Relaxed surfaces of YScB2O6 (R-3)

Miller indices refer to the conventional cell with roughly a = 4.8 Å, c = 16.0 Å. A slab's termination, or an adsorbate's site, needn't be the most stable one. Unless it was free, the lattice is the bulk crystal's, which may come from another functional.

A (10-14) slab (8 B, 24 O, 4 Sc and 4 Y atoms), relaxed in r2SCAN:
40
Lattice="4.8694 0 0 0 7.7366 0 0 0 25.7674" pbc="T T F"
O 1.016 3.577 7.837
O 4.257 7.239 7.778
B 0.055 0.477 8.426
O 1.454 0.554 8.416
O 3.62 4.183 8.435
B 0.125 4.285 8.57
Y 2.523 6.212 8.565
Sc 2.43 2.429 8.653
O 4.229 1.413 9.216
O 0.633 5.206 9.493
O 1.859 2.657 10.599
O 3.178 6.525 10.671
Y 4.832 1.595 11.396
B 2.454 3.6 11.426
Sc 0.024 5.48 11.436
O 1.057 7.329 11.419
O 3.824 3.655 11.473
B 2.429 7.352 11.486
O 1.685 4.415 12.214
O 3.066 0.503 12.319
O 4.239 5.776 13.449
O 0.75 1.863 13.553
Sc 2.411 0.798 14.332
O 3.48 2.624 14.294
B 4.85 2.679 14.341
B 0.006 6.663 14.281
O 1.378 6.686 14.348
Y 2.472 4.684 14.371
O 4.126 7.49 15.097
O 0.576 3.621 15.169
O 1.802 1.072 16.275
O 3.075 4.866 16.551
Sc 0.004 3.85 17.115
Y 4.781 0.067 17.203
B 2.31 1.994 17.197
O 3.685 2.096 17.332
B 2.38 5.802 17.341
O 0.98 5.724 17.351
O 1.419 2.702 17.931
O 3.047 6.776 17.989

A (01-12) slab (6 B, 18 O, 3 Sc and 3 Y atoms), relaxed in r2SCAN:
30
Lattice="4.8694 0 0 0 6.0119 0 0 0 26.4075" pbc="T T F"
O 1.151 5.251 7.962
B 4.721 5.174 8.284
O 3.886 0.277 8.461
O 4.11 3.97 8.65
Sc 2.451 5.056 9.421
Y 4.761 2.027 9.526
O 1.834 3.062 10.155
O 0.924 0.174 10.493
O 3.566 5.656 11.24
B 2.417 2.626 11.336
O 3.798 2.627 11.416
B 0.065 5.58 11.375
O 1.681 2.139 12.381
O 0.621 4.936 12.463
Y 2.435 0.096 13.204
Sc 0 3.102 13.204
O 4.248 1.268 13.945
O 3.188 4.065 14.026
B 4.805 0.623 15.033
O 1.071 3.576 14.991
B 2.452 3.578 15.071
O 1.303 0.548 15.167
O 3.946 0.017 15.915
O 3.035 3.141 16.253
Y 0.108 4.177 16.882
Sc 2.418 1.148 16.986
O 0.759 2.234 17.757
O 0.983 5.926 17.947
B 0.148 1.03 18.124
O 3.719 0.953 18.445

A (10-17) slab (24 B, 72 O, 12 Sc and 12 Y atoms), relaxed in r2SCAN:
120
Lattice="9.7389 0 0 -2.4347 11.1831 0 0 0 27.3234" pbc="T T F"
O -0.99 8.42 7.786
O 1.398 8.357 7.757
O 6.282 8.41 7.866
B 0.258 8.996 8.029
Y -2.142 10.227 8.237
O 4.646 4.047 8.628
O 8.579 4.968 8.606
B 5.211 8.938 8.572
O 0.14 10.282 8.552
O 1.289 5.3 8.914
Sc 7.557 7.041 8.864
O 4.139 8.207 8.909
Sc 2.388 7.233 8.963
O 5.449 10.268 8.959
B -0.043 5.585 9.11
B 4.839 5.24 9.217
O 6.1 5.749 9.383
O 0.788 0.848 9.514
Y 7.025 3.557 9.637
O 5.9 1.262 9.71
O -0.342 6.749 9.833
O 3.776 5.841 9.898
O 8.435 1.838 10.036
Y 2.685 3.816 9.964
O 3.541 1.719 10.093
B 0.066 1.868 10.099
B 4.883 1.94 10.285
Sc 0.088 11.179 10.455
O 6.717 8.192 10.576
Sc 7.299 0.105 10.684
O 0.71 2.914 10.723
O 2.028 8.126 10.743
O -1.092 9.455 10.861
O 5.245 3.054 11.032
B 7.287 9.343 11.086
B 2.54 9.349 11.152
O 3.877 9.512 11.325
Y 4.751 7.37 11.443
O 7.894 4.392 11.546
O 1.676 10.348 11.512
O 6.589 10.372 11.665
Y 0.016 7.618 11.84
O 3.029 4.363 12.097
B 7.237 5.459 12.134
O 0.987 5.539 12.231
O 5.867 5.488 12.236
O 1.965 0.651 12.41
B 2.35 5.511 12.441
O 6.533 0.837 12.59
Sc -0.105 3.671 12.559
O 7.967 6.521 12.614
Sc 4.898 3.733 12.916
O 3.048 6.606 12.897
O 8.602 1.891 13.031
B 2.39 1.756 13.103
B 7.227 1.876 13.167
O 3.709 1.959 13.458
O 5.593 8.193 13.48
O 1.418 2.591 13.625
Y 0.079 0.06 13.651
O 1.017 8.489 13.699
Y 2.356 11.02 13.672
O 6.581 2.887 13.843
O -1.274 9.121 13.865
B 4.946 9.204 14.156
B 0.045 9.324 14.22
O 3.571 9.189 14.292
O -0.613 4.474 14.426
Sc 7.275 7.347 14.407
O 4.207 4.559 14.71
O 5.641 10.243 14.733
Sc 2.539 7.409 14.765
B 0.085 5.569 14.882
O 0.469 10.429 14.913
O 1.448 5.541 15.092
O 6.307 5.592 15.088
B 4.936 5.621 15.189
O -0.595 6.717 15.227
Y 2.419 3.462 15.484
O 5.585 0.708 15.658
O 0.759 0.732 15.811
O 4.28 6.688 15.777
Y 7.422 3.71 15.88
O 8.296 1.568 15.999
B -0.105 1.731 16.172
B 4.887 1.737 16.237
O 6.928 8.026 16.291
O 3.526 1.625 16.463
O 0.406 2.954 16.58
O 1.725 8.166 16.601
Sc 4.875 10.975 16.64
O 5.457 2.888 16.747
Sc -0.088 11.084 16.869
B 7.29 9.14 17.039
B 2.369 9.212 17.224
O -1.107 9.361 17.231
O 3.739 9.242 17.287
O 8.398 5.239 17.426
Y -0.25 7.264 17.359
O 2.777 4.331 17.491
O 6.274 9.818 17.614
Y 5.149 7.523 17.687
O 1.647 10.232 17.809
O 6.073 5.331 17.94
B 7.335 5.84 18.106
B 2.477 5.495 18.214
O 6.724 0.812 18.365
O 8.035 2.873 18.414
Sc 0.047 3.847 18.361
O 1.146 5.78 18.409
Sc 4.617 4.039 18.459
O 3.594 6.112 18.717
O 7.527 7.033 18.695
O 2.294 0.798 18.772
B 6.962 2.142 18.752
Y 4.577 0.853 19.086
B 2.177 2.084 19.294
O 3.425 2.66 19.538
O 5.891 2.67 19.458
O 1.036 2.723 19.566

A (10-14) slab (12 B, 36 O, 6 Sc and 6 Y atoms), relaxed in r2SCAN with the first 20 atoms held:
60
Lattice="4.8694 0 0 0 7.7366 0 0 0 31.5606" pbc="T T F"
O 4.253 5.752 13.443
O 0.758 1.861 13.585
Sc 2.435 0.803 14.332
O 3.495 2.638 14.319
Y 2.435 4.672 14.332
B 0 6.661 14.274
O 1.375 6.706 14.345
B 0 2.682 14.39
O 4.111 7.482 15.079
O 0.617 3.592 15.221
O 1.818 1.08 16.34
O 3.193 4.926 16.482
Y 0 0 17.229
B 2.435 1.989 17.17
O 3.81 2.034 17.242
Sc 0 3.868 17.229
O 1.06 5.703 17.216
B 2.435 5.747 17.287
O 1.677 2.81 17.975
O 3.051 6.657 18.117
O 1.018 3.572 7.838
O 4.251 7.25 7.785
B 0.054 0.481 8.437
O 1.455 0.552 8.413
O 3.62 4.181 8.429
Sc 2.435 2.421 8.646
B 0.125 4.281 8.566
Y 2.522 6.212 8.564
O 4.237 1.415 9.234
O 0.63 5.208 9.486
O 1.86 2.649 10.589
O 3.174 6.531 10.672
Y 4.84 1.606 11.421
B 2.453 3.597 11.406
Sc 0.016 5.487 11.429
O 1.054 7.334 11.42
O 3.822 3.657 11.46
B 2.425 7.358 11.487
O 1.679 4.412 12.189
O 3.062 0.508 12.324
O 4.243 4.163 19.237
O 0.756 0.26 19.372
O 3.482 1.014 20.101
Y 2.464 3.066 20.14
B 0.01 5.051 20.073
O 1.381 5.074 20.141
Sc 2.418 6.921 20.132
B 4.851 1.075 20.155
O 4.13 5.877 20.889
O 0.574 2.023 20.972
O 1.805 7.2 22.074
O 3.068 3.257 22.327
Sc 0 2.25 22.915
B 2.31 0.39 22.994
Y 4.782 6.197 22.996
O 3.684 0.49 23.132
O 0.98 4.12 23.147
B 2.38 4.191 23.124
O 1.417 1.1 23.723
O 3.053 5.158 23.775
